Relaxed structures from a DFT study of these cases:
- HfCl4 adsorbed on a full inhibitor layer of dichlorodimethylsilane (bound by SiMe2Cl2 + H* → SiC2H6Cl* + HCl; 2.8 per nm²) on amorphous SiO2 with 4.1 OH per nm²
- the reaction O-H* + HfCl4 → O-HfCl3* + HCl at a full inhibitor layer of dichlorodimethylsilane (bound by SiMe2Cl2 + H* → SiC2H6Cl* + HCl; 2.8 per nm²) on amorphous SiO2 with 4.1 OH per nm²
- the reaction O-[C2H6ClSi]* + HfCl4 → O-HfCl3* + [C2H6ClSi]Cl at a full inhibitor layer of dichlorodimethylsilane (bound by SiMe2Cl2 + H* → SiC2H6Cl* + HCl; 2.8 per nm²) on amorphous SiO2 with 4.1 OH per nm²
- HfCl4 adsorbed on a full inhibitor layer of dichlorodimethylsilane (bound by SiMe2Cl2 + H* → SiC2H6Cl* + HCl; 2.8 per nm²), less one molecule per cell, on amorphous SiO2 with 4.1 OH per nm²
- the reaction O-H* + HfCl4 → O-HfCl3* + HCl at a full inhibitor layer of dichlorodimethylsilane (bound by SiMe2Cl2 + H* → SiC2H6Cl* + HCl; 2.8 per nm²), less one molecule per cell, on amorphous SiO2 with 4.1 OH per nm²
- the reaction O-[C2H6ClSi]* + HfCl4 → O-HfCl3* + [C2H6ClSi]Cl at a full inhibitor layer of dichlorodimethylsilane (bound by SiMe2Cl2 + H* → SiC2H6Cl* + HCl; 2.8 per nm²), less one molecule per cell, on amorphous SiO2 with 4.1 OH per nm²

They can include metastable forms and reference structures, such as a clean host or a free molecule. Learned potentials proposed many of the starting structures, and made any amorphous part.

A slab (C6Cl3H27O60Si32), relaxed in r2SCAN+rVV10 with the first 34 atoms held:
128
Lattice="12.0481 0 0 -0.1842 12.0409 0 0 0 27.5" pbc="T T F"
H 6.495 8.504 6
H 1.397 2.37 6.221
H 5.891 4.253 6.189
H 11.44 11.547 6.235
O 0.269 11.591 6.618
O 0.771 2.226 6.933
O 8.161 3.645 7.092
H 10.633 4.226 7.212
Si 6.606 3.958 7.436
Si 6.571 8.685 7.449
Si 0.771 0.764 7.654
O 7.192 10.182 7.743
H 2.94 4.14 7.884
Si 9.444 3.98 8.027
O 5.941 2.668 8.148
O 7.549 7.546 8.092
O 5.076 8.57 8.086
O 2.237 0.405 8.21
O 6.488 5.182 8.481
O 9.145 0.083 8.704
O 11.695 0.874 8.784
O 9.067 5.368 8.81
O 3.884 10.753 8.875
O 9.703 2.679 8.951
Si 7.654 6.183 8.968
Si 7.948 10.878 9
Si 3.326 0.06 9.347
Si 10.2 1.178 9.301
Si 4.285 9.267 9.312
O 8.806 9.659 9.647
O 2.968 8.441 9.835
O 6.863 11.426 10.101
O 5.329 9.28 10.562
O 2.308 11.819 10.685
Si 3.015 4.306 9.327
O 3.049 5.901 9.464
O 4.472 1.161 9.662
Si 5.357 2.516 9.657
O 4.37 3.739 9.992
O 1.792 3.63 10.148
O 7.3 6.466 10.513
Si 2.866 7.026 10.575
O 6.537 2.652 10.763
O 10.342 1.095 10.903
Si 9.201 9.472 11.212
O 1.411 6.798 11.255
O 11.717 3.293 11.523
O 10.686 10.006 11.47
O 4.127 7.049 11.608
O 9.041 3.183 11.75
Si 1.282 3.331 11.656
O 9.013 7.959 11.735
Si 7.118 11.483 11.723
Si 10.45 2.371 11.904
Si 4.977 8.414 11.934
O 7.924 0.884 12.019
Si 7.598 2.46 11.966
Si 7.67 7.075 11.954
Si 1.986 0.306 12.121
O 8.194 10.362 12.095
O 1.949 1.942 12.198
O 0.299 11.837 12.317
O 6.414 7.954 12.522
O 1.658 4.591 12.646
Si 1.141 6.14 12.711
Si 11.403 10.627 12.776
O 5.942 11.273 12.827
O 3.992 9.294 12.866
O 7.986 5.894 12.998
O 11.652 6.192 13.25
O 0.233 9.381 13.322
O 2.711 11.632 13.256
O 10.757 1.849 13.393
O 7.054 2.841 13.442
H 5.011 4.991 13.518
O 1.893 7.179 13.725
O 10.353 11.269 13.843
Si 3.34 10.304 13.954
Si 1.117 8.492 14.34
Si 10.245 0.73 14.44
C 4.709 4.716 14.532
Si 8.508 5.631 14.502
Si 5.906 11.398 14.47
H 4.819 3.637 14.643
O 9.184 4.152 14.635
H 3.65 4.968 14.634
O 8.681 1.04 14.691
Si 7.344 1.954 14.798
Si 11.257 6.513 14.81
O 6.112 0.907 14.899
H 10.095 4.101 14.949
O 9.66 6.723 14.892
O 2.256 9.501 14.873
O 4.488 10.801 14.954
O 7.073 10.58 15.239
O 0.022 7.823 15.358
O 7.275 5.737 15.527
O 11.683 5.205 15.668
Cl 4.977 7.616 15.672
O 11.11 0.955 15.789
Si 5.66 5.654 15.805
O 7.244 2.832 16.148
H 0.902 2.517 16.33
H 7.979 3.437 16.29
H 9.318 8.899 16.444
H 2.212 3.707 16.463
H 10.686 0.657 16.602
H 7.879 7.903 16.671
Si 7.354 10.294 16.835
C 1.312 3.319 16.948
C 8.398 8.794 17.023
Si 0.073 4.662 17.159
C 5.377 5.121 17.549
H 5.082 9.616 17.525
Cl 8.502 11.862 17.642
H 5.668 4.078 17.679
H 5.339 11.352 17.742
H 4.323 5.23 17.814
H 1.506 6.546 17.798
C 5.804 10.369 17.839
H 1.6 2.893 17.911
Cl 10.38 3.862 17.968
H 8.666 8.655 18.072
H 5.962 5.736 18.236
C 0.61 6.077 18.216
H 11.88 6.84 18.277
H 6.045 10.214 18.893
H 0.837 5.741 19.229

A slab (C6Cl3H27O60Si32), relaxed in r2SCAN+rVV10 with the first 34 atoms held:
128
Lattice="12.0481 0 0 -0.1842 12.0409 0 0 0 27.5" pbc="T T F"
H 6.495 8.504 6
H 1.397 2.37 6.221
H 5.891 4.253 6.189
H 11.44 11.547 6.235
O 0.269 11.591 6.618
O 0.771 2.226 6.933
O 8.161 3.645 7.092
H 10.633 4.226 7.212
Si 6.606 3.958 7.436
Si 6.571 8.685 7.449
Si 0.771 0.764 7.654
O 7.192 10.182 7.743
H 2.94 4.14 7.884
Si 9.444 3.98 8.027
O 5.941 2.668 8.148
O 7.549 7.546 8.092
O 5.076 8.57 8.086
O 2.237 0.405 8.21
O 6.488 5.182 8.481
O 9.145 0.083 8.704
O 11.695 0.874 8.784
O 9.067 5.368 8.81
O 3.884 10.753 8.875
O 9.703 2.679 8.951
Si 7.654 6.183 8.968
Si 7.948 10.878 9
Si 3.326 0.06 9.347
Si 10.2 1.178 9.301
Si 4.285 9.267 9.312
O 8.806 9.659 9.647
O 2.968 8.441 9.835
O 6.863 11.426 10.101
O 5.329 9.28 10.562
O 2.308 11.819 10.685
Si 3.02 4.307 9.327
O 3.06 5.901 9.461
O 4.47 1.16 9.659
Si 5.358 2.512 9.657
O 4.373 3.736 9.994
O 1.794 3.638 10.151
O 7.298 6.467 10.512
Si 2.866 7.025 10.572
O 6.535 2.632 10.768
O 10.34 1.094 10.905
O 1.402 6.793 11.234
Si 9.204 9.471 11.209
O 11.71 3.291 11.515
O 10.688 10.012 11.46
O 4.122 7.05 11.61
O 9.03 3.182 11.746
Si 1.274 3.334 11.655
O 9.016 7.958 11.732
Si 7.114 11.473 11.725
Si 10.441 2.375 11.902
Si 4.97 8.417 11.934
O 7.931 0.869 12.038
Si 7.596 2.443 11.972
Si 7.667 7.083 11.951
Si 1.995 0.31 12.124
O 8.195 10.354 12.095
O 1.946 1.947 12.2
O 0.31 11.837 12.322
O 6.411 7.961 12.519
O 1.628 4.599 12.649
Si 1.115 6.151 12.692
O 3.973 9.302 12.848
Si 11.397 10.636 12.768
O 5.933 11.255 12.819
O 7.984 5.905 12.998
O 11.622 6.216 13.227
O 0.193 9.382 13.345
O 2.723 11.646 13.263
O 10.733 1.879 13.404
O 7.057 2.821 13.447
H 5.164 4.848 13.394
O 1.872 7.189 13.701
O 10.34 11.3 13.811
Si 3.341 10.306 13.953
Si 1.103 8.494 14.34
Si 10.246 0.738 14.447
C 4.748 4.635 14.381
H 3.694 4.92 14.352
Si 8.461 5.672 14.522
Si 5.921 11.357 14.469
H 4.814 3.561 14.556
O 9.111 4.187 14.714
O 8.704 1.08 14.766
Si 7.328 1.946 14.816
Si 11.235 6.516 14.794
O 6.129 0.867 14.892
H 10.049 4.141 14.937
O 9.639 6.743 14.903
O 2.242 9.508 14.86
O 4.502 10.767 14.958
O 7.107 10.526 15.177
O 0.03 7.794 15.364
O 7.201 5.814 15.509
Cl 4.752 7.527 15.503
O 11.636 5.177 15.615
H 9.63 9.078 15.618
H 1.082 2.517 15.732
Si 5.573 5.633 15.698
O 11.14 0.801 15.794
H 2.342 3.748 15.901
O 7.175 2.862 16.135
H 7.891 3.497 16.244
C 1.515 3.251 16.415
H 10.215 10.569 16.369
H 10.854 1.389 16.503
C 9.527 9.733 16.482
Si 7.768 10.253 16.661
Si 0.251 4.478 16.945
H 1.924 2.711 17.271
H 6.942 8.028 17.269
C 5.23 5.097 17.431
H 9.825 9.169 17.369
H 5.635 4.101 17.61
H 4.152 5.072 17.607
H 1.569 6.403 17.667
C 6.81 9.036 17.666
H 5.744 9.258 17.69
Cl 7.706 12.027 17.747
Cl 10.706 3.43 17.809
C 0.81 5.77 18.134
H 5.667 5.797 18.146
H -0.023 6.41 18.429
H 7.197 9.059 18.687
H 1.237 5.327 19.036

A slab (C6Cl7H27HfO60Si32), relaxed in r2SCAN+rVV10 with the first 34 atoms held:
133
Lattice="12.0481 0 0 -0.1842 12.0409 0 0 0 27.5" pbc="T T F"
H 6.495 8.504 6
H 1.397 2.37 6.221
H 5.891 4.253 6.189
H 11.44 11.547 6.235
O 0.269 11.591 6.618
O 0.771 2.226 6.933
O 8.161 3.645 7.092
H 10.633 4.226 7.212
Si 6.606 3.958 7.436
Si 6.571 8.685 7.449
Si 0.771 0.764 7.654
O 7.192 10.182 7.743
H 2.94 4.14 7.884
Si 9.444 3.98 8.027
O 5.941 2.668 8.148
O 7.549 7.546 8.092
O 5.076 8.57 8.086
O 2.237 0.405 8.21
O 6.488 5.182 8.481
O 9.145 0.083 8.704
O 11.695 0.874 8.784
O 9.067 5.368 8.81
O 3.884 10.753 8.875
O 9.703 2.679 8.951
Si 7.654 6.183 8.968
Si 7.948 10.878 9
Si 3.326 0.06 9.347
Si 10.2 1.178 9.301
Si 4.285 9.267 9.312
O 8.806 9.659 9.647
O 2.968 8.441 9.835
O 6.863 11.426 10.101
O 5.329 9.28 10.562
O 2.308 11.819 10.685
Si 3.027 4.304 9.329
O 3.036 5.896 9.478
O 4.465 1.166 9.664
Si 5.365 2.513 9.662
O 4.386 3.745 9.991
O 1.815 3.603 10.153
O 7.288 6.472 10.506
Si 2.856 7.03 10.584
O 6.537 2.63 10.778
O 10.337 1.088 10.905
Si 9.19 9.47 11.215
O 1.395 6.792 11.257
O 11.713 3.278 11.499
O 10.667 10.024 11.476
Si 1.271 3.333 11.649
O 4.115 7.054 11.616
O 9.041 3.176 11.748
O 9.009 7.953 11.731
Si 7.107 11.476 11.726
Si 10.445 2.364 11.907
Si 7.658 7.077 11.947
Si 4.97 8.419 11.936
O 7.932 0.867 12.045
Si 7.604 2.443 11.983
Si 1.981 0.299 12.116
O 8.178 10.349 12.1
O 1.932 1.947 12.248
O 0.284 11.865 12.292
O 6.409 7.959 12.52
O 1.622 4.588 12.651
Si 1.105 6.14 12.714
O 3.979 9.315 12.841
Si 11.397 10.653 12.769
O 5.915 11.264 12.805
O 7.966 5.88 12.976
O 11.61 6.18 13.253
O 0.252 9.415 13.285
O 2.691 11.641 13.265
O 10.762 1.879 13.41
O 7.097 2.83 13.465
H 5.007 4.709 13.538
O 1.846 7.179 13.725
O 10.379 11.308 13.857
Si 3.341 10.309 13.952
Si 1.102 8.516 14.322
H 1.653 2.069 14.365
Si 10.29 0.759 14.489
Si 8.442 5.687 14.505
Si 5.914 11.363 14.458
C 4.71 4.486 14.566
O 9.147 4.231 14.73
H 3.639 4.688 14.65
O 8.736 1.065 14.786
Si 7.363 1.939 14.828
H 4.874 3.426 14.757
Si 11.181 6.589 14.782
O 9.583 6.817 14.847
O 2.265 9.487 14.849
O 6.152 0.874 14.869
H 10.071 4.207 15.01
O 4.485 10.802 14.952
O 7.073 10.489 15.155
O -0.036 7.889 15.317
O 7.184 5.815 15.49
Cl 4.669 7.431 15.468
Cl 2.017 2.144 15.606
O 11.568 5.334 15.746
O 11.153 0.922 15.835
Si 5.573 5.587 15.773
O 7.218 2.854 16.148
H 9.552 8.944 16.089
H 10.028 10.63 16.243
H 7.947 3.471 16.264
C 9.402 9.854 16.675
Si 7.605 10.248 16.702
H 6.935 7.943 17.195
H 2.012 4.573 17.262
Cl 0.978 10.823 17.258
Si 11.713 5.258 17.388
Hf 0.125 0.838 17.5
C 5.363 5.154 17.553
H 1.82 6.298 17.622
C 6.709 8.922 17.62
H 5.629 9.059 17.624
H 9.748 9.674 17.695
Cl 10.791 3.417 17.832
H 5.779 4.165 17.753
H 4.306 5.145 17.823
C 1.441 5.295 17.844
Cl 7.243 11.99 17.753
H 9.62 6.465 17.89
H 11.034 7.529 17.967
H 5.863 5.886 18.19
C 10.662 6.53 18.211
Cl 1.792 1.994 18.741
H 7.066 8.944 18.653
H 1.604 5.086 18.902
Cl 10.65 0.293 19.153
H 10.693 6.412 19.296

A slab (C6Cl6H26HfO60Si32), relaxed in r2SCAN+rVV10 with the first 34 atoms held:
131
Lattice="12.0481 0 0 -0.1842 12.0409 0 0 0 27.5" pbc="T T F"
H 6.495 8.504 6
H 1.397 2.37 6.221
H 5.891 4.253 6.189
H 11.44 11.547 6.235
O 0.269 11.591 6.618
O 0.771 2.226 6.933
O 8.161 3.645 7.092
H 10.633 4.226 7.212
Si 6.606 3.958 7.436
Si 6.571 8.685 7.449
Si 0.771 0.764 7.654
O 7.192 10.182 7.743
H 2.94 4.14 7.884
Si 9.444 3.98 8.027
O 5.941 2.668 8.148
O 7.549 7.546 8.092
O 5.076 8.57 8.086
O 2.237 0.405 8.21
O 6.488 5.182 8.481
O 9.145 0.083 8.704
O 11.695 0.874 8.784
O 9.067 5.368 8.81
O 3.884 10.753 8.875
O 9.703 2.679 8.951
Si 7.654 6.183 8.968
Si 7.948 10.878 9
Si 3.326 0.06 9.347
Si 10.2 1.178 9.301
Si 4.285 9.267 9.312
O 8.806 9.659 9.647
O 2.968 8.441 9.835
O 6.863 11.426 10.101
O 5.329 9.28 10.562
O 2.308 11.819 10.685
Si 3.014 4.305 9.327
O 3.046 5.9 9.465
O 4.473 1.161 9.662
Si 5.357 2.516 9.658
O 4.37 3.738 9.992
O 1.79 3.627 10.146
O 7.295 6.471 10.51
Si 2.866 7.026 10.575
O 6.538 2.655 10.763
O 10.343 1.097 10.904
Si 9.2 9.472 11.213
O 1.412 6.794 11.26
O 11.723 3.29 11.536
O 10.686 10.005 11.468
O 4.127 7.05 11.607
Si 1.29 3.328 11.658
O 9.009 7.959 11.737
Si 7.12 11.487 11.722
O 9.044 3.187 11.752
Si 10.452 2.371 11.909
Si 4.976 8.415 11.933
O 7.925 0.889 12.02
Si 7.6 2.464 11.967
Si 7.664 7.077 11.951
Si 1.989 0.305 12.123
O 8.196 10.366 12.095
O 1.958 1.94 12.198
O 0.299 11.842 12.319
O 6.413 7.958 12.525
O 1.679 4.586 12.644
Si 1.155 6.131 12.716
Si 11.407 10.627 12.772
O 5.942 11.279 12.823
O 3.994 9.295 12.867
O 7.969 5.885 12.988
O 11.664 6.151 13.259
O 0.245 9.384 13.31
O 2.714 11.631 13.257
O 10.746 1.85 13.402
O 7.056 2.847 13.443
H 4.936 4.927 13.662
O 1.896 7.18 13.725
O 10.353 11.264 13.84
Si 3.345 10.305 13.956
Si 1.124 8.498 14.336
Si 10.241 0.719 14.444
Si 8.496 5.651 14.494
Si 5.908 11.403 14.465
O 8.682 1.047 14.696
O 9.177 4.178 14.667
C 4.683 4.678 14.695
Si 7.343 1.959 14.798
H 4.815 3.605 14.836
H 3.626 4.915 14.84
Si 11.238 6.529 14.794
O 9.643 6.762 14.845
O 6.114 0.911 14.9
H 10.102 4.123 14.94
O 2.264 9.498 14.873
O 4.498 10.798 14.954
O 7.088 10.591 15.226
O 0.019 7.823 15.336
O 7.278 5.766 15.531
O 11.619 5.255 15.732
Cl 4.962 7.617 15.73
O 11.063 0.868 15.816
Si 5.678 5.668 15.894
O 7.251 2.838 16.148
H 7.981 3.457 16.259
H 9.312 8.885 16.453
H 7.856 7.917 16.72
Si 7.365 10.312 16.82
C 8.395 8.81 17.039
H 1.985 4.021 17.058
Si 11.831 5.063 17.355
Cl -0.122 10.156 17.387
Cl 1.861 1.21 17.455
H 2.088 5.738 17.495
H 5.08 9.721 17.519
Hf 11.733 0.395 17.563
Cl 8.545 11.885 17.63
C 1.567 4.797 17.7
C 5.519 5.187 17.667
H 5.391 11.447 17.733
Cl 10.708 3.348 17.8
H 5.868 4.163 17.813
C 5.827 10.45 17.831
H 4.48 5.248 17.994
H 9.971 6.504 18.042
H 11.498 7.392 18.033
H 8.671 8.707 18.091
H 6.11 5.854 18.298
C 11.033 6.437 18.287
H 1.75 4.519 18.738
H 6.063 10.289 18.885
H 11.124 6.292 19.365
Cl 11.13 0.674 19.823

A slab (C6Cl3H27O60Si32), relaxed in r2SCAN+rVV10 with the first 34 atoms held:
128
Lattice="12.0481 0 0 -0.1842 12.0409 0 0 0 27.5" pbc="T T F"
H 6.495 8.504 6
H 1.397 2.37 6.221
H 5.891 4.253 6.189
H 11.44 11.547 6.235
O 0.269 11.591 6.618
O 0.771 2.226 6.933
O 8.161 3.645 7.092
H 10.633 4.226 7.212
Si 6.606 3.958 7.436
Si 6.571 8.685 7.449
Si 0.771 0.764 7.654
O 7.192 10.182 7.743
H 2.94 4.14 7.884
Si 9.444 3.98 8.027
O 5.941 2.668 8.148
O 7.549 7.546 8.092
O 5.076 8.57 8.086
O 2.237 0.405 8.21
O 6.488 5.182 8.481
O 9.145 0.083 8.704
O 11.695 0.874 8.784
O 9.067 5.368 8.81
O 3.884 10.753 8.875
O 9.703 2.679 8.951
Si 7.654 6.183 8.968
Si 7.948 10.878 9
Si 3.326 0.06 9.347
Si 10.2 1.178 9.301
Si 4.285 9.267 9.312
O 8.806 9.659 9.647
O 2.968 8.441 9.835
O 6.863 11.426 10.101
O 5.329 9.28 10.562
O 2.308 11.819 10.685
Si 3.022 4.307 9.331
O 3.042 5.9 9.48
O 4.476 1.162 9.666
Si 5.364 2.516 9.66
O 4.382 3.741 9.993
O 1.804 3.62 10.15
O 7.301 6.469 10.514
Si 2.859 7.03 10.59
O 6.564 2.658 10.756
O 10.339 1.078 10.9
Si 9.214 9.473 11.207
O 1.411 6.796 11.284
O 11.739 3.265 11.53
O 10.699 10.008 11.454
O 4.127 7.056 11.615
Si 1.307 3.327 11.665
O 9.023 7.96 11.722
Si 7.122 11.47 11.724
O 9.076 3.161 11.846
Si 10.495 2.323 11.92
Si 7.665 7.102 11.948
Si 4.971 8.424 11.937
O 7.941 0.871 12
Si 7.603 2.435 11.973
Si 1.994 0.305 12.125
O 8.205 10.357 12.095
O 1.973 1.939 12.205
O 0.303 11.844 12.311
O 6.418 7.988 12.514
O 1.68 4.586 12.649
Si 1.151 6.131 12.745
Si 11.424 10.615 12.764
O 5.956 11.279 12.839
O 3.989 9.306 12.866
O 7.962 5.945 13.017
O 11.674 6.151 13.312
O 0.276 9.377 13.283
O 2.716 11.637 13.263
O 10.794 1.807 13.407
O 7.057 2.811 13.447
H 9.297 3.851 13.633
H 5.03 4.905 13.645
O 1.908 7.178 13.747
O 10.367 11.24 13.835
Si 3.34 10.308 13.963
Si 1.124 8.495 14.344
Si 10.263 0.691 14.455
O 9.245 4.224 14.523
Si 8.521 5.68 14.511
Si 5.914 11.391 14.485
O 8.698 1.03 14.673
C 4.749 4.671 14.675
Si 7.359 1.937 14.815
H 4.858 3.598 14.829
H 3.693 4.93 14.791
O 6.125 0.899 14.927
Si 11.265 6.508 14.869
O 9.67 6.76 14.922
O 2.258 9.508 14.882
O 4.493 10.801 14.96
O 7.078 10.57 15.253
O 0.012 7.864 15.351
O 7.334 5.748 15.587
Cl 5.031 7.614 15.658
O 11.109 0.873 15.818
O 11.743 5.297 15.807
Si 5.725 5.663 15.888
O 7.304 2.841 16.145
H 8.102 3.344 16.345
H 0.715 2.513 16.506
H 9.338 8.925 16.498
H 10.652 0.612 16.626
H 7.912 7.911 16.723
H 2.024 3.645 16.897
Si 7.345 10.295 16.856
C 8.413 8.815 17.068
C 1.049 3.269 17.218
Si 11.892 4.657 17.298
H 5.08 9.582 17.535
C 5.489 5.204 17.659
H 5.302 11.325 17.736
Cl 8.454 11.896 17.656
H 5.838 4.185 17.828
C 5.785 10.352 17.845
Cl 10.026 3.906 17.856
H 4.435 5.265 17.938
H 8.672 8.694 18.122
H 1.173 2.791 18.192
H 1.207 6.465 18.232
H 6.05 5.878 18.309
C 0.264 5.988 18.511
H 11.539 6.759 18.526
H 6.023 10.212 18.902
H 0.365 5.589 19.521

A slab (C6Cl7H27HfO60Si32), relaxed in r2SCAN+rVV10 with the first 34 atoms held:
133
Lattice="12.0481 0 0 -0.1842 12.0409 0 0 0 27.5" pbc="T T F"
H 6.495 8.504 6
H 1.397 2.37 6.221
H 5.891 4.253 6.189
H 11.44 11.547 6.235
O 0.269 11.591 6.618
O 0.771 2.226 6.933
O 8.161 3.645 7.092
H 10.633 4.226 7.212
Si 6.606 3.958 7.436
Si 6.571 8.685 7.449
Si 0.771 0.764 7.654
O 7.192 10.182 7.743
H 2.94 4.14 7.884
Si 9.444 3.98 8.027
O 5.941 2.668 8.148
O 7.549 7.546 8.092
O 5.076 8.57 8.086
O 2.237 0.405 8.21
O 6.488 5.182 8.481
O 9.145 0.083 8.704
O 11.695 0.874 8.784
O 9.067 5.368 8.81
O 3.884 10.753 8.875
O 9.703 2.679 8.951
Si 7.654 6.183 8.968
Si 7.948 10.878 9
Si 3.326 0.06 9.347
Si 10.2 1.178 9.301
Si 4.285 9.267 9.312
O 8.806 9.659 9.647
O 2.968 8.441 9.835
O 6.863 11.426 10.101
O 5.329 9.28 10.562
O 2.308 11.819 10.685
Si 3.006 4.314 9.334
O 3.009 5.903 9.513
O 4.477 1.164 9.67
Si 5.361 2.523 9.661
O 4.367 3.742 9.991
O 1.78 3.621 10.142
O 7.303 6.48 10.509
Si 2.84 7.043 10.619
O 6.566 2.686 10.752
O 10.361 1.09 10.902
Si 9.233 9.481 11.198
O 1.405 6.808 11.35
O 10.732 10.01 11.388
O 11.766 3.259 11.62
O 4.12 7.072 11.632
Si 1.338 3.34 11.676
O 9.036 7.971 11.72
Si 7.138 11.479 11.725
Si 10.508 2.312 11.949
O 9.099 3.166 11.863
Si 7.677 7.111 11.941
Si 4.978 8.433 11.942
O 7.953 0.888 11.959
Si 7.616 2.452 11.961
Si 2.023 0.326 12.122
O 8.239 10.379 12.088
O 2.03 1.957 12.192
O 0.321 11.892 12.313
O 6.431 7.998 12.509
O 1.76 4.592 12.647
Si 11.475 10.61 12.689
Si 1.2 6.124 12.823
O 4.009 9.339 12.863
O 6 11.294 12.872
O 7.98 5.938 12.99
O 0.39 9.4 13.15
O 2.753 11.681 13.265
O 10.766 1.758 13.439
O 7.067 2.811 13.439
O 11.773 6.031 13.504
H 9.349 3.867 13.724
H 4.991 4.78 13.799
O 1.953 7.208 13.786
O 10.381 11.176 13.758
Si 3.369 10.343 13.963
Si 1.157 8.551 14.303
Si 10.209 0.588 14.418
Si 8.542 5.746 14.495
Si 5.941 11.398 14.522
O 8.652 0.963 14.616
O 9.28 4.292 14.59
Si 7.353 1.931 14.803
H 0.585 3.345 14.78
O 9.675 6.854 14.838
H 1.007 1.623 14.853
C 4.755 4.627 14.855
O 2.264 9.574 14.872
O 6.111 0.913 14.96
H 2.274 2.855 15.017
H 3.701 4.879 14.997
Si 11.272 6.599 14.982
O 4.514 10.812 14.977
H 4.899 3.573 15.096
C 1.236 2.608 15.252
O -0.021 8.025 15.268
O 7.101 10.588 15.295
O 7.347 5.814 15.557
Cl 4.993 7.638 15.564
O 10.957 0.612 15.857
Si 5.754 5.743 15.942
O 7.38 2.865 16.112
H 8.081 3.527 16.109
H 9.939 9.846 16.11
O 11.622 5.637 16.217
H 9.018 8.379 16.428
H 10.345 0.56 16.607
C 9.207 9.393 16.78
Si 7.64 10.34 16.835
Si 1.011 2.626 17.068
Cl 8.304 0.166 17.685
Cl 11.077 3.008 17.654
Cl 1.99 4.379 17.728
C 5.626 5.416 17.75
H 1.095 0.302 17.756
H 2.7 1.048 17.814
H 6.203 8.603 17.811
H 9.645 9.328 17.778
H 5.379 10.16 17.806
C 1.642 1.204 18.037
H 5.945 4.394 17.966
C 6.343 9.672 17.965
H 4.605 5.547 18.106
Hf 11.561 5.713 18.206
H 6.271 6.096 18.308
Cl 9.269 6.084 18.398
Cl 0.493 7.795 18.51
H 6.65 9.84 18.998
H 1.529 1.372 19.108
Cl -0.068 4.79 20.359

A slab (C4Cl5H21HfO60Si31), relaxed in r2SCAN+rVV10 with the first 34 atoms held:
122
Lattice="12.0481 0 0 -0.1842 12.0409 0 0 0 27.5" pbc="T T F"
H 6.495 8.504 6
H 1.397 2.37 6.221
H 5.891 4.253 6.189
H 11.44 11.547 6.235
O 0.269 11.591 6.618
O 0.771 2.226 6.933
O 8.161 3.645 7.092
H 10.633 4.226 7.212
Si 6.606 3.958 7.436
Si 6.571 8.685 7.449
Si 0.771 0.764 7.654
O 7.192 10.182 7.743
H 2.94 4.14 7.884
Si 9.444 3.98 8.027
O 5.941 2.668 8.148
O 7.549 7.546 8.092
O 5.076 8.57 8.086
O 2.237 0.405 8.21
O 6.488 5.182 8.481
O 9.145 0.083 8.704
O 11.695 0.874 8.784
O 9.067 5.368 8.81
O 3.884 10.753 8.875
O 9.703 2.679 8.951
Si 7.654 6.183 8.968
Si 7.948 10.878 9
Si 3.326 0.06 9.347
Si 10.2 1.178 9.301
Si 4.285 9.267 9.312
O 8.806 9.659 9.647
O 2.968 8.441 9.835
O 6.863 11.426 10.101
O 5.329 9.28 10.562
O 2.308 11.819 10.685
Si 3.011 4.314 9.321
O 3.044 5.906 9.463
O 4.475 1.159 9.661
Si 5.347 2.519 9.65
O 4.362 3.738 9.993
O 1.774 3.633 10.111
O 7.324 6.459 10.522
Si 2.855 7.028 10.579
O 6.552 2.664 10.733
O 10.337 1.097 10.905
Si 9.198 9.498 11.226
O 1.394 6.802 11.251
O 11.736 3.293 11.525
Si 1.312 3.336 11.637
O 4.124 7.046 11.602
O 10.653 10.081 11.554
O 9.025 7.98 11.729
Si 7.097 11.484 11.721
O 9.048 3.189 11.808
Si 10.475 2.374 11.885
Si 4.971 8.41 11.933
O 7.918 0.888 12.008
Si 7.579 2.454 11.953
Si 7.682 7.096 11.959
Si 1.997 0.305 12.127
O 1.98 1.937 12.125
O 8.175 10.372 12.108
O 0.305 11.851 12.371
O 6.418 7.968 12.508
O 1.714 4.6 12.596
Si 1.157 6.133 12.716
O 5.913 11.285 12.809
O 3.987 9.287 12.864
Si 11.4 10.66 12.866
O 8.015 5.954 13.035
O 2.724 11.622 13.249
O 11.694 6.11 13.317
O 10.729 1.891 13.399
O 7.021 2.864 13.412
O 0.162 9.385 13.426
H 9.245 3.835 13.597
H 4.998 4.919 13.661
O 1.906 7.206 13.692
Si 3.33 10.288 13.958
O 10.404 11.355 13.987
Si 1.107 8.466 14.38
Si 10.174 0.816 14.452
O 9.264 4.178 14.503
Si 8.545 5.651 14.537
Si 5.873 11.409 14.454
O 8.611 1.087 14.672
C 4.725 4.69 14.694
O 6.036 0.929 14.842
Si 7.25 1.988 14.788
H 4.799 3.614 14.849
H 3.677 4.969 14.829
Si 11.316 6.401 14.902
O 2.245 9.495 14.877
O 9.725 6.681 14.98
O 4.483 10.778 14.957
Cl 1.459 2.43 15.107
O 7.074 10.642 15.217
O 0.079 7.734 15.409
O 7.344 5.73 15.587
Cl 5.077 7.63 15.641
O 11.756 5.124 15.785
O 10.875 1.274 15.906
Si 5.73 5.662 15.901
O 7.14 2.881 16.108
H 9.352 8.975 16.366
H 7.954 3.178 16.546
Hf 11.796 3.336 16.476
H 10.296 0.965 16.637
H 7.941 7.951 16.632
Si 7.359 10.32 16.808
C 8.449 8.855 16.967
H 5.108 9.61 17.51
Cl 8.477 11.923 17.631
C 5.477 5.247 17.676
Cl 9.736 3.394 17.752
C 5.824 10.366 17.829
H 5.346 11.345 17.76
H 5.815 4.231 17.881
H 4.418 5.317 17.934
H 8.749 8.72 18.008
H 6.03 5.936 18.316
Cl 1.073 3.493 18.366
H 6.081 10.192 18.875
